Relaxed structures from a DFT study of C on O's site next to interstitial H in ZrO2 (P21/c); at a 3-fold site of O

They can include metastable forms, forms that only their symmetry keeps from distorting, and reference structures, such as a clean host or a free molecule. Many lattices were held, and may come from another functional. Learned potentials proposed many of the starting structures, and made any amorphous part.

A supercell with the defect (1 C, 1 H, 47 O and 24 Zr atoms, charge +1), relaxed in r2SCAN:
73
Lattice="-6.0151 5.2249 5.2704 -6.0151 -5.2249 5.2704 3.43 0 10.5114" pbc="T T T"
C -2.829 -1.896 3.397
O -3.505 0.843 3.491
Zr -1.652 -0.077 3.754
Zr -4.673 2.394 4.175
O -1.06 1.327 5.191
O -5.767 -1.289 5.351
O -0.728 -1.254 5.372
O -5.755 3.931 5.376
O -3.886 -3.379 5.955
O -3.94 1.766 6.106
Zr -2.141 -2.443 6.435
Zr -7.301 2.777 6.399
Zr -2.193 2.835 6.376
Zr -5.083 0.191 6.777
Zr 0.043 0.234 6.808
O -3.326 -0.861 6.997
O -6.667 -3.877 7.769
O -6.644 1.29 7.776
O -1.531 1.346 7.791
O -6.19 -1.355 7.994
O -1.042 -1.348 8.042
O -6.155 3.925 7.958
H -8.18 2.473 8.549
O -4.327 -4.292 8.639
O -4.339 0.881 8.693
O 0.812 0.912 8.677
O -9.619 0.696 8.779
Zr -7.806 -0.253 9.006
Zr -2.615 -0.199 8.991
Zr 2.515 -0.242 9.006
Zr -5.512 -2.798 9.418
Zr -5.559 2.392 9.393
O -8.924 -1.812 9.71
O -3.801 -1.716 9.698
O -3.859 3.535 9.714
O -7.163 1.296 10.393
O -1.984 1.276 10.414
O -6.631 -1.245 10.64
O -1.491 -1.253 10.663
O -4.749 -3.528 11.303
O 0.394 1.636 11.339
O -4.817 1.733 11.295
Zr -3.074 -2.387 11.617
Zr -3.092 2.836 11.62
Zr -11.082 0.245 12.011
Zr -5.979 0.221 12.046
Zr -0.895 0.242 12.078
O -4.298 -0.893 12.349
O -9.354 -0.814 12.306
O -4.307 4.289 12.395
O 0.71 -1.129 12.626
O -2.421 -3.887 13.023
O -2.41 1.334 13.032
O -7.544 1.353 13.061
O -2.007 -1.329 13.249
O -7.076 -1.339 13.296
O -1.958 3.85 13.262
O -5.202 0.94 13.948
Zr -8.649 -0.21 14.269
Zr -3.532 -0.216 14.265
Zr -1.34 -2.846 14.574
Zr -6.415 -2.84 14.701
Zr -6.399 2.401 14.742
O -4.707 -1.724 15.002
O -4.736 3.589 15.138
O -2.863 -4.007 15.688
O -7.967 1.272 15.678
O -2.835 1.269 15.673
O -7.523 -1.287 15.918
O -5.612 1.673 16.617
Zr -3.91 -2.403 16.876
Zr -6.835 0.18 17.33
O -5.114 -0.925 17.61

A supercell with the defect (1 C, 1 H, 47 O and 24 Zr atoms, charge +1), relaxed in HSE06:
73
Lattice="-6.0151 5.2249 5.2704 -6.0151 -5.2249 5.2704 3.43 0 10.5114" pbc="T T T"
C -2.835 -1.879 3.394
O -3.492 0.869 3.461
Zr -1.651 -0.075 3.748
Zr -4.672 2.391 4.179
O -1.048 1.33 5.18
O -5.777 -1.29 5.356
O -0.748 -1.249 5.381
O -5.768 3.927 5.384
O -3.874 -3.392 5.936
O -3.924 1.737 6.081
Zr -2.145 -2.445 6.438
Zr -2.196 2.836 6.374
Zr -5.083 0.194 6.781
Zr 0.049 0.238 6.81
O -3.343 -0.884 7.023
O -6.654 -3.876 7.76
O -6.637 1.297 7.773
O -1.52 1.341 7.784
O -6.203 -1.352 8.003
O -1.055 -1.35 8.05
O -6.167 3.929 7.966
O -4.311 -4.268 8.616
H -8.184 2.489 8.562
O -4.329 0.901 8.675
O 0.822 0.926 8.66
O -9.607 0.711 8.754
Zr -7.812 -0.254 9.005
Zr -2.617 -0.201 8.989
Zr 2.509 -0.247 9.007
Zr -5.505 -2.798 9.418
Zr -5.555 2.391 9.396
O -8.942 -1.786 9.735
O -3.816 -1.694 9.721
O -3.875 3.557 9.739
O -7.149 1.298 10.389
O -1.973 1.278 10.408
O -6.645 -1.246 10.648
O -1.503 -1.254 10.668
O -4.737 -3.545 11.283
O 0.401 1.626 11.317
O -4.806 1.717 11.28
Zr -3.078 -2.383 11.615
Zr -3.098 2.842 11.621
Zr -11.08 0.247 12.012
Zr -5.973 0.22 12.047
Zr -0.893 0.248 12.077
O -9.373 -0.84 12.331
O -4.309 -0.91 12.37
O -4.319 4.273 12.416
O 0.708 -1.128 12.631
O -2.409 -3.886 13.015
O -2.401 1.334 13.026
O -7.533 1.349 13.05
O -7.09 -1.34 13.303
O -2.015 -1.327 13.254
O -1.97 3.854 13.27
O -5.195 0.95 13.933
Zr -8.654 -0.213 14.268
Zr -3.536 -0.218 14.263
Zr -1.338 -2.85 14.567
Zr -6.411 -2.842 14.703
Zr -6.393 2.398 14.743
O -4.715 -1.71 15.019
O -4.742 3.595 15.149
O -2.85 -4.008 15.681
O -7.955 1.273 15.669
O -2.827 1.27 15.671
O -7.536 -1.288 15.924
O -5.604 1.662 16.602
Zr -3.913 -2.401 16.874
Zr -3.878 2.779 16.911
Zr -6.831 0.18 17.33
O -5.124 -0.943 17.627

A supercell with the defect (1 C, 1 H, 47 O and 24 Zr atoms, charge +1), relaxed in PBEsol:
73
Lattice="-6.0151 5.2249 5.2704 -6.0151 -5.2249 5.2704 3.43 0 10.5114" pbc="T T T"
C -2.834 -1.898 3.349
O -3.5 0.847 3.484
Zr -1.648 -0.08 3.747
Zr -4.675 2.388 4.18
O -1.057 1.325 5.189
O -5.767 -1.289 5.351
O -0.742 -1.252 5.373
O -5.756 3.93 5.381
O -3.882 -3.382 5.948
O -3.93 1.756 6.101
Zr -2.138 -2.442 6.439
Zr -7.302 2.781 6.405
Zr -2.188 2.842 6.378
Zr -5.082 0.197 6.782
Zr 0.041 0.24 6.811
O -3.334 -0.873 7.015
O -6.663 -3.877 7.769
O -6.64 1.287 7.779
O -1.528 1.345 7.792
O -6.193 -1.358 7.996
O -1.043 -1.351 8.044
O -6.155 3.927 7.962
H -8.188 2.446 8.502
O -4.32 -4.285 8.633
O -4.335 0.887 8.692
O 0.815 0.912 8.678
O -9.606 0.707 8.773
Zr -7.803 -0.263 9.006
Zr 2.517 -0.25 9.01
Zr -2.614 -0.207 8.992
Zr -5.513 -2.806 9.422
Zr -5.567 2.387 9.395
O -8.931 -1.806 9.72
O -3.809 -1.712 9.709
O -3.87 3.542 9.723
O -7.162 1.294 10.395
O -1.985 1.279 10.414
O -6.633 -1.246 10.643
O -1.495 -1.248 10.661
O -4.745 -3.531 11.302
O 0.394 1.642 11.335
O -4.815 1.732 11.293
Zr -3.072 -2.381 11.617
Zr -3.093 2.846 11.62
Zr -5.979 0.227 12.049
Zr -11.084 0.252 12.011
Zr -0.904 0.258 12.074
O -9.361 -0.822 12.316
O -4.3 -0.895 12.357
O -4.311 4.288 12.402
O 0.706 -1.116 12.612
O -2.418 -3.884 13.025
O -2.412 1.34 13.034
O -7.54 1.352 13.064
O -2.002 -1.325 13.249
O -7.079 -1.341 13.299
O -1.959 3.853 13.267
O -5.199 0.938 13.946
Zr -8.65 -0.218 14.27
Zr -3.528 -0.221 14.265
Zr -1.337 -2.848 14.571
Zr -6.416 -2.846 14.703
Zr -6.399 2.393 14.744
O -4.709 -1.721 15.006
O -4.735 3.582 15.138
O -2.862 -4.009 15.689
O -7.965 1.272 15.68
O -2.832 1.267 15.678
O -7.528 -1.284 15.919
O -5.609 1.671 16.615
Zr -3.907 -2.396 16.874
Zr -6.835 0.188 17.333
O -5.118 -0.929 17.615

A supercell with the defect (1 C, 1 H, 47 O and 24 Zr atoms, charge +1), relaxed in RPBE:
73
Lattice="-6.0151 5.2249 5.2704 -6.0151 -5.2249 5.2704 3.43 0 10.5114" pbc="T T T"
C -2.826 -1.911 3.395
O -3.525 0.809 3.528
Zr -1.656 -0.085 3.761
Zr -4.673 2.391 4.175
O -1.07 1.322 5.201
O -5.756 -1.286 5.347
O -0.713 -1.255 5.366
O -5.745 3.934 5.372
O -3.899 -3.36 5.977
O -3.957 1.798 6.136
Zr -2.138 -2.437 6.43
Zr -7.295 2.78 6.399
Zr -2.19 2.839 6.377
Zr -5.078 0.192 6.773
Zr 0.039 0.237 6.81
O -3.305 -0.834 6.966
O -6.682 -3.88 7.776
O -6.649 1.284 7.776
O -1.542 1.352 7.798
O -6.175 -1.361 7.987
O -1.029 -1.349 8.038
O -6.146 3.921 7.954
H -8.18 2.451 8.54
O -4.339 -4.315 8.658
O -4.351 0.856 8.715
O 0.805 0.901 8.694
O -9.627 0.683 8.804
Zr -7.803 -0.256 9.005
Zr -2.611 -0.202 8.991
Zr 2.52 -0.243 9.006
Zr -5.515 -2.804 9.418
Zr -5.562 2.39 9.388
O -8.905 -1.84 9.684
O -3.784 -1.743 9.67
O -3.844 3.514 9.688
O -7.177 1.294 10.395
O -1.994 1.274 10.418
O -6.618 -1.242 10.633
O -1.481 -1.249 10.661
O -4.758 -3.513 11.321
O -4.829 1.752 11.31
O 0.39 1.644 11.363
Zr -3.072 -2.384 11.615
Zr -3.09 2.84 11.618
Zr -11.083 0.248 12.011
Zr -5.982 0.227 12.043
Zr -0.9 0.244 12.081
O -4.287 -0.875 12.326
O -9.335 -0.787 12.278
O -4.297 4.305 12.377
O 0.708 -1.133 12.626
O -2.431 -3.884 13.028
O -2.42 1.338 13.034
O -7.553 1.359 13.066
O -1.998 -1.331 13.248
O -7.062 -1.34 13.293
O -1.948 3.847 13.259
O -5.207 0.931 13.959
Zr -8.643 -0.214 14.269
Zr -3.53 -0.219 14.265
Zr -1.339 -2.843 14.579
Zr -6.417 -2.843 14.704
Zr -6.4 2.398 14.742
O -4.698 -1.737 14.987
O -4.732 3.584 15.13
O -2.875 -4.009 15.694
O -7.976 1.268 15.683
O -2.843 1.266 15.674
O -7.512 -1.284 15.917
O -5.614 1.677 16.626
Zr -3.906 -2.4 16.879
Zr -6.837 0.186 17.332
O -5.107 -0.911 17.594
